Relaxed structures from a DFT study of an O vacancy holding one H in amorphous In-Sn-Zn oxide (In:Sn:Zn = 1:1:1)

They can include metastable forms and reference structures, such as a clean host or a free molecule. Learned potentials proposed many of the starting structures, and made any amorphous part.

A periodic cell (HIn20O89Sn20Zn20, charge +1), relaxed in r2SCAN:
150
Lattice="12.3879 0 0 0 12.3879 0 0 0 12.3879" pbc="T T T"
O 2.828 0.066 0.006
O 3.353 5.525 0.029
O 11.946 0.398 0.116
Sn 1.349 1.42 0.135
In 10.775 6.864 0.165
O 7.651 12.276 0.157
In 7.415 1.893 0.306
O 12.366 3.206 0.31
O 2.585 3.017 0.355
Sn 1.451 4.766 0.367
O 4.571 10.67 0.483
O 5.441 7.418 0.69
O 11.907 8.783 0.89
O 9.606 1.82 0.988
O 0.365 6.323 1.094
Sn 7.421 7.568 1.129
O 9.928 10.768 1.162
O 10.274 4.577 1.65
Sn 10.709 0.202 1.705
Sn 1.335 8.341 1.721
O 2.097 10.256 1.776
In 7.817 11.011 1.761
O 4.678 4.327 1.878
Zn 4.262 6.367 1.885
O 9.532 7.421 1.858
H 1.298 1.285 1.974
O 7.424 5.75 2.105
O 7.104 2.404 2.305
Zn 11.848 3.55 2.315
Zn 10.705 9.043 2.409
In 3.85 11.561 2.439
O 1.356 4.219 2.501
O 7.277 9.093 2.524
O 4.092 1.266 2.659
O 2.515 6.977 2.778
O 6.2 11.873 2.778
Zn 6.425 4.276 2.93
O 11.245 1.919 3.034
O 11.873 11.641 3.055
In 9.053 2.166 3.248
In 3.301 3.232 3.158
Sn 9.164 5.789 3.189
O 9.248 12.37 3.22
O 0.037 8.058 3.33
In 0.534 5.968 3.41
Zn 5.532 8.965 3.36
Sn 5.95 1.294 3.63
O 5.123 7.111 3.793
In 0.604 0.882 3.876
O 4.259 10.181 3.942
O 8.55 4.031 3.987
O 10.936 5.631 4.147
O 10.017 9.598 4.085
O 5.254 3.16 4.248
Zn 8.302 8.985 4.436
O 2.236 12.024 4.398
O 8.175 7.054 4.537
O 2.024 2.293 4.625
Sn 10.571 11.415 4.713
O 7.665 1.627 4.87
In 3.214 6.943 4.928
O 3.28 4.785 5.093
Zn 2.619 10.212 5.054
O 5.083 0.49 5.237
In 12.34 8.469 5.388
O 6.648 9.308 5.435
O 11.633 0.616 5.515
O 0.806 5.763 5.522
O 1.998 8.512 5.492
O 6.457 5.095 5.646
Sn 6.361 7.111 5.556
O 12.148 10.463 5.649
Zn 5.439 10.941 5.604
Sn 3.196 0.793 5.81
In 7.975 3.551 6.018
Sn 4.865 3.977 6.144
O 11.862 3.456 6.214
In 1.578 3.767 6.173
Sn 11.201 5.375 6.248
O 9.334 11.41 6.325
Zn 8.038 0.468 6.377
O 4.545 7.244 6.463
O 3.628 11.199 6.52
O 11.034 7.446 6.556
O 9.279 5.037 6.654
O 3.552 2.575 6.811
Zn 10.962 1.885 6.856
In 0.36 11.748 7.113
O 1.708 0.913 7.206
O 9.068 2.13 7.237
O 6.641 11.696 7.223
O 6.264 2.925 7.265
O 6.998 7.459 7.465
Zn 6.941 9.524 7.641
Zn 8.256 6.051 7.902
O 4.633 4.966 8.02
O 11.309 0.346 8.28
O 1.565 3.771 8.31
O 11.575 5.623 8.279
O 5.105 9.534 8.35
O 1.642 10.592 8.283
Zn 4.981 7.532 8.374
In 9.748 11.136 8.427
O 11.237 9.635 8.464
Sn 3.586 10.765 8.502
Sn 11.14 7.599 8.619
O 4.144 0.341 8.857
Sn 6.228 0.297 8.905
In 2.562 1.911 8.897
Sn 5.785 3.76 9.147
O 7.715 4.512 9.143
O 9.263 7.157 9.104
O 8.323 0.317 9.193
In 8.721 2.481 9.316
In 2.857 5.032 9.279
O 8.147 9.912 9.264
Zn 0.561 9.704 9.533
O 0.455 7.796 9.649
O 6.578 2.055 9.824
Zn 12.024 4.671 9.831
O 3.607 6.893 9.806
O 3.881 3.268 10.081
O 6.239 7.859 10.249
In 11.608 0.7 10.332
O 10.624 2.586 10.326
O 3.522 10.057 10.434
O 1.175 1.471 10.478
Sn 8.315 8.276 10.49
O 10.218 11.502 10.596
O 6.012 11.603 10.573
O 1.268 5.233 10.78
Zn 1.9 7.294 10.783
Zn 8.199 11.543 10.877
O 5.755 4.789 11.085
Zn 7.75 5.11 11.055
O 10.265 8.428 11.161
In 5.527 9.627 11.205
O 0.706 10.659 11.199
O 10.773 5.196 11.293
Zn 4.928 6.667 11.307
O 8.383 3.366 11.595
O 8.3 6.702 11.874
In 11.161 10.171 11.894
Zn 4.852 0.13 11.998
Sn 2.507 10.433 12.142
Sn 10.32 3.477 12.242
Sn 4.42 3.706 12.243
O 7.532 9.319 12.175
O 5.361 1.959 12.342
O 2.298 8.354 12.326

A periodic cell (HIn20O89Sn20Zn20, charge +1), relaxed in HSE06:
150
Lattice="12.3879 0 0 0 12.3879 0 0 0 12.3879" pbc="T T T"
O 3.342 5.508 0.026
O 11.936 0.405 0.121
Sn 1.333 1.42 0.114
In 10.776 6.864 0.184
O 7.694 12.285 0.161
In 7.4 1.88 0.341
O 2.57 3.014 0.31
O 12.354 3.216 0.293
Sn 1.446 4.759 0.362
O 4.557 10.697 0.474
O 5.449 7.401 0.686
O 11.913 8.781 0.904
O 9.612 1.823 1.03
O 0.365 6.315 1.08
Sn 7.415 7.561 1.139
O 9.943 10.79 1.176
Sn 10.724 0.212 1.726
O 10.276 4.573 1.651
Sn 1.341 8.345 1.713
In 7.832 11.003 1.746
O 2.123 10.243 1.765
H 1.301 1.301 1.944
O 4.653 4.305 1.863
Zn 4.245 6.363 1.861
O 9.528 7.4 1.86
O 7.427 5.747 2.116
O 7.096 2.403 2.324
Zn 11.853 3.536 2.297
Zn 10.71 9.029 2.423
In 3.917 11.538 2.415
O 1.362 4.225 2.482
O 7.288 9.091 2.514
O 4.096 1.234 2.656
O 2.51 6.984 2.765
O 6.233 11.89 2.756
Zn 6.401 4.271 2.916
O 11.266 1.915 3.043
In 3.299 3.198 3.143
O 11.88 11.654 3.074
Sn 9.166 5.771 3.186
O 9.276 12.38 3.242
In 9.053 2.152 3.253
O 0.057 8.056 3.328
In 0.536 5.969 3.394
Zn 5.568 8.967 3.422
Sn 5.951 1.288 3.639
O 5.125 7.113 3.802
In 0.603 0.885 3.896
O 4.279 10.204 3.941
O 8.596 4.013 3.995
O 10.938 5.642 4.134
O 10.012 9.619 4.082
O 5.226 3.145 4.237
Zn 8.316 8.955 4.437
O 8.172 7.032 4.53
O 2.202 12.037 4.46
O 2.024 2.303 4.616
Sn 10.579 11.417 4.724
O 7.657 1.633 4.869
In 3.232 6.935 4.917
O 3.284 4.792 5.117
Zn 2.652 10.221 5.059
O 5.074 0.476 5.221
In 12.377 8.482 5.371
O 6.644 9.279 5.422
O 11.638 0.611 5.526
O 0.8 5.754 5.493
O 2.024 8.508 5.466
O 6.448 5.078 5.602
Sn 6.368 7.088 5.559
Zn 5.444 10.939 5.648
O 12.131 10.458 5.68
Sn 3.201 0.791 5.816
In 7.985 3.566 6.01
Sn 4.867 3.968 6.135
O 11.873 3.473 6.224
In 1.585 3.78 6.155
Sn 11.205 5.379 6.224
O 9.345 11.427 6.332
Zn 8.043 0.48 6.382
O 4.556 7.222 6.451
O 11.074 7.451 6.527
O 3.632 11.215 6.542
O 9.287 5.05 6.649
O 3.579 2.552 6.792
Zn 10.969 1.893 6.857
In 0.372 11.761 7.112
O 1.727 0.907 7.22
O 9.072 2.148 7.238
O 6.283 2.958 7.248
O 6.639 11.708 7.233
O 7.003 7.434 7.458
Zn 6.936 9.48 7.683
Zn 8.28 6.045 7.936
O 4.64 4.945 8.014
O 11.319 0.336 8.288
O 1.618 3.778 8.271
O 11.56 5.645 8.257
O 5.074 9.537 8.309
O 1.641 10.592 8.287
Zn 4.939 7.543 8.355
In 9.751 11.138 8.425
O 11.218 9.632 8.464
Sn 3.577 10.775 8.514
Sn 11.136 7.616 8.572
O 4.147 0.33 8.885
Sn 6.227 0.276 8.915
In 2.552 1.915 8.895
Sn 5.789 3.755 9.132
O 9.279 7.191 9.116
O 8.318 0.308 9.187
O 7.717 4.493 9.165
In 8.701 2.466 9.305
In 2.876 5.018 9.277
O 8.157 9.905 9.27
Zn 0.543 9.706 9.528
O 0.416 7.791 9.651
O 6.573 2.048 9.783
O 3.601 6.878 9.794
Zn 12.007 4.812 9.865
O 3.884 3.257 10.063
In 11.583 0.705 10.337
O 6.235 7.91 10.256
O 10.533 2.531 10.379
O 3.536 10.07 10.442
O 1.146 1.475 10.464
Sn 8.314 8.286 10.513
O 10.234 11.485 10.59
O 6.017 11.61 10.584
O 1.282 5.241 10.778
Zn 1.894 7.298 10.766
Zn 8.224 11.559 10.878
O 5.727 4.782 11.064
Zn 7.724 5.09 11.085
O 10.229 8.437 11.231
In 5.538 9.652 11.238
O 0.695 10.627 11.213
O 10.745 5.194 11.32
Zn 4.947 6.675 11.287
O 8.352 3.374 11.673
Zn 4.792 0.163 11.942
O 8.254 6.71 11.872
In 11.156 10.17 11.916
Sn 2.497 10.432 12.136
Sn 4.404 3.706 12.227
O 7.524 9.323 12.193
O 2.796 0.064 12.33
O 5.36 1.974 12.323
Sn 10.295 3.468 12.259
O 2.286 8.359 12.316

A periodic cell (HIn20O89Sn20Zn20, charge -1), relaxed in r2SCAN:
150
Lattice="12.3879 0 0 0 12.3879 0 0 0 12.3879" pbc="T T T"
O 3.321 5.521 0.048
O 11.826 0.141 0.111
In 10.755 6.998 0.109
O 12.296 3.301 0.295
Sn 1.436 4.66 0.33
In 7.516 2.035 0.411
O 2.705 2.945 0.411
O 4.551 10.714 0.445
O 7.382 12.339 0.367
O 5.395 7.453 0.744
O 2.199 12.157 0.762
O 11.883 8.801 0.882
O 9.616 1.866 0.961
O 0.359 6.288 1.049
Sn 7.403 7.625 1.098
O 9.859 10.797 1.248
Sn 10.763 0.257 1.739
O 10.235 4.585 1.7
Sn 1.274 8.145 1.687
O 9.514 7.476 1.845
O 4.682 4.344 1.938
Zn 4.22 6.336 1.93
O 2.168 9.895 1.901
In 7.897 11.115 2.006
O 7.391 5.796 2.086
Zn 11.906 3.468 2.237
H 1.453 1.592 2.384
O 7.124 2.45 2.402
Zn 10.688 9.085 2.414
O 1.364 4.207 2.488
O 7.212 9.131 2.485
In 3.355 11.625 2.511
O 4.269 1.146 2.557
O 2.464 6.865 2.829
In 3.208 2.979 2.943
Zn 5.339 8.981 3.014
O 11.192 1.971 3.087
Zn 6.376 4.39 3.125
Sn 9.15 5.833 3.149
O 11.904 11.677 3.102
O 9.32 0.08 3.275
In 9.081 2.254 3.305
O 12.347 7.981 3.314
In 0.481 5.895 3.426
O 6.547 11.808 3.385
Sn 5.996 1.323 3.705
O 5.069 7.201 3.756
O 4.274 10.265 3.835
In 0.642 0.97 3.886
O 8.515 4.116 4.004
O 9.979 9.683 4.077
O 5.103 3.13 4.246
O 10.886 5.655 4.173
Zn 8.27 9.034 4.403
O 2.264 12.026 4.415
O 8.155 7.11 4.498
Sn 10.62 11.472 4.743
O 2.153 2.324 4.75
O 7.705 1.742 4.943
In 3.198 6.975 4.946
Zn 2.732 10.188 5.111
O 5.113 0.585 5.319
O 3.244 4.902 5.313
In 12.326 8.488 5.34
Zn 5.61 11.034 5.261
O 6.366 5.143 5.403
O 0.754 5.809 5.529
Sn 6.335 7.19 5.502
O 1.974 8.534 5.458
O 6.709 9.36 5.508
O 11.718 0.657 5.563
O 12.15 10.473 5.671
Sn 3.239 0.795 5.86
In 7.991 3.635 6.035
Sn 4.848 4.003 6.127
O 11.849 3.492 6.219
In 1.566 3.836 6.16
Sn 11.18 5.415 6.257
Zn 8.102 0.536 6.396
O 4.546 7.432 6.441
O 9.431 11.52 6.382
O 3.744 11.169 6.485
O 11.023 7.497 6.553
O 9.253 5.126 6.656
Zn 11.014 1.897 6.926
O 3.653 2.553 6.924
O 1.751 0.844 7.213
O 6.314 3.086 7.238
In 0.335 11.728 7.186
O 6.721 11.764 7.209
O 9.121 2.214 7.276
O 6.972 7.428 7.43
Zn 6.94 9.607 7.553
Zn 8.255 6.113 7.935
O 4.678 5.069 8.01
O 1.69 10.491 8.188
O 1.587 3.817 8.268
O 11.549 5.657 8.279
O 11.375 0.399 8.408
Zn 5.061 7.521 8.367
O 5.188 9.585 8.537
O 11.277 9.706 8.474
Sn 3.616 10.778 8.461
In 9.758 11.212 8.516
Sn 11.14 7.661 8.601
O 4.22 0.33 8.79
In 2.639 1.97 8.779
Sn 6.284 0.325 8.892
Sn 5.803 3.843 9.148
O 9.288 7.187 9.134
O 8.169 9.888 9.115
O 7.736 4.574 9.159
In 2.871 5.075 9.248
O 8.352 0.4 9.265
In 8.757 2.535 9.347
Zn 0.625 9.697 9.53
O 0.469 7.782 9.592
O 6.573 2.118 9.763
Zn 11.97 4.671 9.829
O 3.6 6.931 9.81
O 3.914 3.351 10.067
O 6.259 7.808 10.231
O 10.709 2.707 10.317
O 1.333 1.379 10.354
O 3.471 10.155 10.444
In 11.693 0.801 10.512
Sn 8.331 8.37 10.462
O 6.191 11.615 10.56
O 10.127 11.558 10.645
O 1.261 5.191 10.75
Zn 1.851 7.24 10.764
Zn 7.78 5.203 11.042
In 5.495 9.665 11.002
O 5.785 4.886 11.101
O 10.268 8.59 11.149
Zn 8.205 11.637 11.067
O 0.772 10.567 11.198
O 10.726 5.321 11.272
Zn 4.894 6.745 11.331
O 8.42 3.436 11.559
Sn 2.79 1.1 11.773
O 8.332 6.787 11.871
In 11.208 10.345 11.97
O 7.477 9.375 12.079
Zn 5.345 0.058 12.223
Sn 10.337 3.598 12.248
Sn 4.512 3.818 12.308
O 2.292 8.252 12.301
Sn 2.506 10.316 12.25
O 5.501 2.091 12.362

A periodic cell (HIn20O89Sn20Zn20, charge -1), relaxed in HSE06:
150
Lattice="12.3879 0 0 0 12.3879 0 0 0 12.3879" pbc="T T T"
O 11.8 0.139 0.121
O 3.32 5.503 0.061
In 10.747 7.004 0.116
O 12.287 3.326 0.28
Sn 1.437 4.661 0.335
O 2.693 2.945 0.377
O 4.545 10.696 0.412
O 7.389 12.347 0.374
In 7.512 2.036 0.455
O 5.405 7.436 0.746
O 2.21 12.156 0.742
O 11.878 8.796 0.89
O 9.611 1.869 1.008
O 0.366 6.293 1.039
Sn 7.402 7.622 1.095
O 9.861 10.815 1.266
O 10.233 4.592 1.684
Sn 1.271 8.151 1.674
Sn 10.768 0.264 1.759
O 9.508 7.462 1.841
O 4.661 4.322 1.943
Zn 4.204 6.324 1.912
O 2.163 9.897 1.883
In 7.905 11.12 2.006
O 7.393 5.798 2.091
Zn 11.893 3.475 2.221
H 1.499 1.599 2.414
O 7.118 2.46 2.433
Zn 10.682 9.075 2.423
O 1.359 4.214 2.478
O 7.217 9.134 2.469
In 3.314 11.643 2.512
O 4.275 1.134 2.558
O 2.456 6.876 2.82
In 3.199 2.948 2.946
Zn 5.336 8.977 2.995
O 11.209 1.973 3.088
Zn 6.35 4.403 3.146
Sn 9.15 5.819 3.136
O 11.908 11.7 3.123
O 9.341 0.088 3.297
In 9.085 2.241 3.316
O 12.36 7.989 3.31
In 0.485 5.907 3.41
O 6.582 11.828 3.387
Sn 5.994 1.325 3.713
O 5.065 7.209 3.755
O 4.279 10.284 3.799
In 0.639 0.983 3.911
O 8.568 4.104 4.014
O 9.973 9.705 4.076
O 10.889 5.67 4.151
O 5.069 3.108 4.254
Zn 8.275 9.011 4.395
O 2.266 12.041 4.416
O 8.147 7.093 4.485
O 2.15 2.334 4.772
Sn 10.625 11.478 4.754
O 7.702 1.752 4.949
In 3.212 6.967 4.936
Zn 2.765 10.19 5.107
Zn 5.625 11.025 5.22
O 5.104 0.56 5.296
O 6.345 5.131 5.344
In 12.357 8.509 5.321
O 3.245 4.91 5.353
O 1.995 8.53 5.435
O 0.744 5.8 5.5
Sn 6.338 7.176 5.494
O 6.711 9.344 5.506
O 11.721 0.659 5.574
O 12.147 10.479 5.686
Sn 3.247 0.792 5.861
In 8.006 3.643 6.027
Sn 4.848 3.993 6.126
O 11.845 3.514 6.231
In 1.553 3.857 6.152
Sn 11.175 5.427 6.227
Zn 8.107 0.547 6.407
O 4.557 7.414 6.425
O 9.449 11.539 6.393
O 11.054 7.511 6.516
O 3.731 11.179 6.493
O 9.257 5.139 6.65
Zn 11.014 1.905 6.934
O 3.705 2.511 6.93
O 1.766 0.835 7.212
O 6.338 3.133 7.221
In 0.342 11.738 7.192
O 6.723 11.777 7.216
O 9.121 2.227 7.291
O 6.972 7.396 7.415
Zn 6.932 9.599 7.552
O 4.689 5.048 8.01
Zn 8.268 6.102 7.966
O 1.639 3.82 8.239
O 11.545 5.692 8.244
O 1.683 10.494 8.198
O 11.385 0.387 8.419
Zn 5.058 7.53 8.352
O 5.169 9.587 8.514
O 11.265 9.707 8.47
Sn 3.605 10.777 8.461
In 9.757 11.214 8.523
Sn 11.133 7.686 8.551
O 4.224 0.303 8.807
In 2.646 1.966 8.765
Sn 6.28 0.295 8.901
Sn 5.808 3.831 9.139
O 9.305 7.214 9.137
O 8.179 9.872 9.106
O 7.734 4.554 9.185
O 8.344 0.383 9.273
In 2.901 5.054 9.25
In 8.739 2.508 9.354
Zn 0.611 9.695 9.537
O 0.415 7.776 9.619
O 6.568 2.102 9.719
O 3.6 6.912 9.8
Zn 11.988 4.86 9.858
O 3.923 3.331 10.048
O 6.251 7.835 10.23
O 1.335 1.358 10.339
O 10.62 2.622 10.382
O 3.466 10.142 10.434
In 11.691 0.789 10.522
Sn 8.328 8.377 10.471
O 10.137 11.543 10.645
O 6.2 11.601 10.564
Zn 1.863 7.256 10.742
O 1.294 5.205 10.756
In 5.489 9.671 11.012
O 5.757 4.868 11.095
Zn 7.75 5.182 11.075
Zn 8.215 11.647 11.073
O 10.232 8.602 11.203
O 0.763 10.548 11.216
O 10.715 5.319 11.289
Zn 4.911 6.736 11.319
O 8.398 3.442 11.619
Sn 2.79 1.099 11.751
O 8.302 6.788 11.864
In 11.201 10.347 11.99
O 7.467 9.362 12.081
Zn 5.344 0.059 12.215
Sn 10.324 3.585 12.248
Sn 2.51 10.315 12.242
Sn 4.502 3.806 12.316
O 2.283 8.259 12.296
O 5.516 2.105 12.363

A periodic cell (HIn20O89Sn20Zn20, charge +1), relaxed in r2SCAN:
150
Lattice="12.3879 0 0 0 12.3879 0 0 0 12.3879" pbc="T T T"
O 3.284 5.523 0.019
O 7.419 12.317 0.039
O 11.794 0.261 0.127
O 5.257 1.928 0.134
In 10.764 6.971 0.153
In 7.371 1.944 0.324
O 12.269 3.25 0.337
Sn 1.376 4.737 0.346
O 2.98 12.357 0.253
Sn 1.348 1.267 0.398
O 2.525 3.01 0.376
O 4.672 10.509 0.398
O 5.414 7.334 0.717
O 11.859 8.849 0.912
O 9.518 1.814 0.99
O 0.327 6.342 1.08
Sn 7.383 7.526 1.132
O 9.746 10.773 1.176
In 7.591 10.88 1.51
H 4.448 1.596 1.612
Sn 10.582 0.182 1.733
Sn 1.288 8.309 1.709
O 10.2 4.507 1.769
O 2.127 10.178 1.791
O 4.632 4.335 1.893
Zn 4.165 6.345 1.857
O 9.5 7.423 1.87
O 7.419 5.724 2.114
O 7.102 2.445 2.333
Zn 11.856 3.524 2.329
Zn 10.639 9.082 2.427
In 3.833 11.521 2.375
O 4.109 1.391 2.525
O 1.321 4.247 2.52
O 7.199 9.053 2.521
O 6.109 11.959 2.61
O 2.481 6.964 2.797
Zn 6.382 4.299 2.936
O 11.236 1.895 3.01
O 11.813 11.588 3.013
Sn 9.148 5.793 3.219
O 9.241 0.058 3.325
In 9.079 2.233 3.274
In 3.255 3.398 3.254
O 12.381 8.046 3.322
Zn 5.432 8.846 3.283
In 0.486 5.971 3.433
In 0.617 0.832 3.741
Sn 6.034 1.305 3.667
O 5.088 7.041 3.839
O 4.284 10.161 3.893
O 8.522 4.055 4.058
O 9.995 9.596 4.137
O 10.909 5.671 4.204
O 5.251 3.144 4.267
O 2.309 12.027 4.251
Zn 8.254 8.999 4.419
O 8.126 7.06 4.543
O 2.017 2.258 4.59
Sn 10.557 11.442 4.714
O 7.655 1.645 4.916
In 3.16 6.916 4.965
Zn 2.602 10.203 4.959
O 5.004 0.441 5.104
O 3.282 4.755 5.102
In 12.296 8.502 5.361
O 11.684 0.624 5.482
O 0.828 5.734 5.539
O 1.967 8.525 5.453
O 6.638 9.309 5.484
Sn 6.33 7.099 5.581
O 12.171 10.493 5.611
Zn 5.42 10.915 5.554
Sn 3.153 0.771 5.793
O 6.445 5.074 5.752
In 7.984 3.574 6.074
O 11.847 3.462 6.219
In 1.559 3.703 6.189
Sn 4.864 3.925 6.183
Sn 11.213 5.385 6.287
Zn 8.065 0.481 6.413
O 9.365 11.442 6.363
O 4.509 7.238 6.487
O 3.602 11.173 6.468
O 11.056 7.456 6.578
O 9.289 5.062 6.71
Zn 10.981 1.869 6.841
O 3.538 2.537 6.778
In 0.321 11.739 7.129
O 1.694 0.89 7.209
O 9.092 2.163 7.244
O 6.586 11.733 7.167
O 6.245 2.836 7.343
O 6.971 7.454 7.484
Zn 6.921 9.539 7.616
Zn 8.254 6.085 7.933
O 4.595 4.916 8.038
O 11.323 0.392 8.315
O 1.56 3.682 8.321
O 11.607 5.639 8.312
O 1.62 10.566 8.257
Zn 4.976 7.492 8.384
O 5.102 9.527 8.422
In 9.761 11.156 8.447
O 11.258 9.669 8.464
Sn 3.56 10.765 8.457
Sn 11.161 7.626 8.626
O 4.098 0.35 8.795
Sn 6.178 0.395 8.815
In 2.491 1.842 8.987
O 8.279 0.375 9.11
O 9.284 7.186 9.127
Sn 5.757 3.752 9.199
O 7.685 4.517 9.151
O 8.121 9.928 9.244
In 8.716 2.511 9.324
In 2.8 4.992 9.288
Zn 0.571 9.74 9.583
O 0.427 7.832 9.71
O 3.591 6.85 9.809
O 6.535 2.055 9.928
Zn 11.883 4.637 9.886
O 3.85 3.247 10.117
O 6.253 7.79 10.232
O 10.634 2.682 10.327
In 11.606 0.769 10.386
O 3.452 10.06 10.382
O 5.982 11.589 10.418
Sn 8.32 8.313 10.497
O 10.153 11.563 10.578
O 1.221 1.344 10.65
O 1.194 5.205 10.758
Zn 1.877 7.253 10.788
Zn 8.136 11.614 10.784
In 5.486 9.605 10.971
O 5.733 4.767 11.121
Zn 7.732 5.144 11.053
O 10.233 8.545 11.191
Zn 4.896 6.655 11.325
O 0.738 10.652 11.257
O 10.686 5.258 11.356
O 8.353 3.393 11.602
O 8.288 6.733 11.872
In 11.147 10.304 11.943
Zn 5.052 0.008 12.003
Sn 4.337 3.706 12.234
O 7.451 9.325 12.17
Sn 2.555 10.376 12.157
Sn 10.264 3.525 12.305
O 2.285 8.312 12.327

A periodic cell (HIn20O89Sn20Zn20, charge +1), relaxed in HSE06:
150
Lattice="12.3879 0 0 0 12.3879 0 0 0 12.3879" pbc="T T T"
O 3.291 5.528 0.017
O 11.763 0.223 0.117
O 5.257 1.943 0.104
O 7.602 12.317 0.083
In 10.772 6.965 0.174
O 2.519 3.027 0.321
O 12.248 3.294 0.309
Sn 1.384 4.743 0.343
Sn 1.325 1.279 0.382
In 7.363 1.905 0.362
O 4.613 10.609 0.477
O 5.432 7.365 0.682
O 11.876 8.842 0.919
O 9.54 1.835 1.056
O 0.341 6.346 1.062
Sn 7.389 7.525 1.154
O 9.794 10.757 1.228
H 4.451 1.534 1.588
In 7.651 10.895 1.551
O 10.214 4.544 1.746
Sn 1.301 8.328 1.701
Sn 10.611 0.188 1.751
Zn 4.175 6.37 1.823
O 2.14 10.211 1.768
O 4.615 4.324 1.877
O 9.498 7.408 1.867
O 7.415 5.727 2.128
Zn 11.853 3.516 2.296
O 7.085 2.422 2.352
Zn 10.639 9.09 2.424
In 3.916 11.451 2.406
O 4.108 1.295 2.483
O 1.328 4.261 2.498
O 7.242 9.054 2.525
O 6.174 11.931 2.665
O 2.489 6.986 2.773
Zn 6.364 4.282 2.918
O 11.264 1.895 3.024
O 11.83 11.6 3.038
In 3.25 3.392 3.243
Sn 9.157 5.769 3.204
O 9.279 0.054 3.343
In 9.081 2.204 3.274
O 0.024 8.048 3.316
In 0.495 5.978 3.417
Zn 5.54 8.893 3.432
In 0.628 0.833 3.745
Sn 6.033 1.284 3.684
O 5.107 7.06 3.83
O 8.581 4.026 4.05
O 4.291 10.157 3.959
O 5.21 3.106 4.239
O 10.917 5.676 4.181
O 10.033 9.597 4.16
O 2.286 12.036 4.304
O 8.14 7.028 4.539
Zn 8.308 8.957 4.452
O 2.016 2.271 4.573
Sn 10.582 11.445 4.732
O 7.65 1.641 4.911
In 3.189 6.928 4.925
Zn 2.612 10.216 5.023
O 4.987 0.426 5.096
O 3.286 4.763 5.076
In 12.314 8.519 5.341
O 1.978 8.509 5.446
O 11.699 0.621 5.492
O 0.817 5.706 5.51
O 6.642 9.265 5.46
O 6.434 5.046 5.644
Sn 6.346 7.062 5.576
O 12.175 10.494 5.659
Zn 5.406 10.913 5.652
Sn 3.152 0.785 5.792
In 7.989 3.578 6.053
O 11.854 3.468 6.234
In 1.562 3.714 6.172
Sn 4.861 3.931 6.152
Sn 11.21 5.376 6.251
Zn 8.062 0.489 6.425
O 9.37 11.452 6.36
O 4.522 7.179 6.458
O 11.086 7.447 6.538
O 3.575 11.226 6.52
O 3.557 2.537 6.744
O 9.288 5.065 6.69
Zn 10.98 1.869 6.843
In 0.347 11.771 7.138
O 1.71 0.915 7.225
O 9.085 2.167 7.242
O 6.577 11.756 7.185
O 6.265 2.9 7.297
O 6.969 7.405 7.477
Zn 6.917 9.457 7.667
O 4.601 4.899 8.018
Zn 8.276 6.059 7.967
O 11.319 0.375 8.315
O 1.606 3.703 8.287
O 11.566 5.647 8.282
O 5.04 9.527 8.257
O 1.62 10.6 8.304
Zn 4.902 7.531 8.351
O 11.228 9.642 8.441
In 9.761 11.144 8.433
Sn 3.554 10.773 8.5
Sn 11.142 7.625 8.571
O 4.103 0.335 8.882
Sn 6.183 0.328 8.866
In 2.458 1.852 9.007
O 8.271 0.344 9.119
O 9.284 7.214 9.134
Sn 5.758 3.742 9.162
O 7.687 4.488 9.176
O 8.128 9.914 9.241
In 8.683 2.481 9.306
In 2.826 4.985 9.277
Zn 0.525 9.714 9.556
O 0.386 7.801 9.691
O 3.58 6.847 9.783
O 6.528 2.043 9.867
Zn 11.902 4.812 9.922
O 3.854 3.238 10.094
O 6.231 7.9 10.241
In 11.56 0.761 10.39
O 10.495 2.593 10.399
O 3.528 10.04 10.419
Sn 8.31 8.322 10.515
O 10.178 11.512 10.549
O 5.989 11.587 10.501
O 1.137 1.408 10.621
O 1.228 5.232 10.759
Zn 1.874 7.272 10.772
Zn 8.183 11.609 10.805
O 5.699 4.767 11.082
Zn 7.701 5.12 11.086
In 5.512 9.626 11.186
O 0.71 10.604 11.237
Zn 4.921 6.666 11.28
O 10.192 8.543 11.258
O 10.652 5.262 11.361
O 8.299 3.413 11.716
Zn 4.827 0.103 11.859
O 8.223 6.746 11.865
In 11.142 10.298 11.964
Sn 2.513 10.398 12.132
Sn 4.329 3.716 12.217
O 7.465 9.345 12.21
Sn 10.233 3.523 12.309
O 2.277 8.337 12.318
O 2.893 0.004 12.352
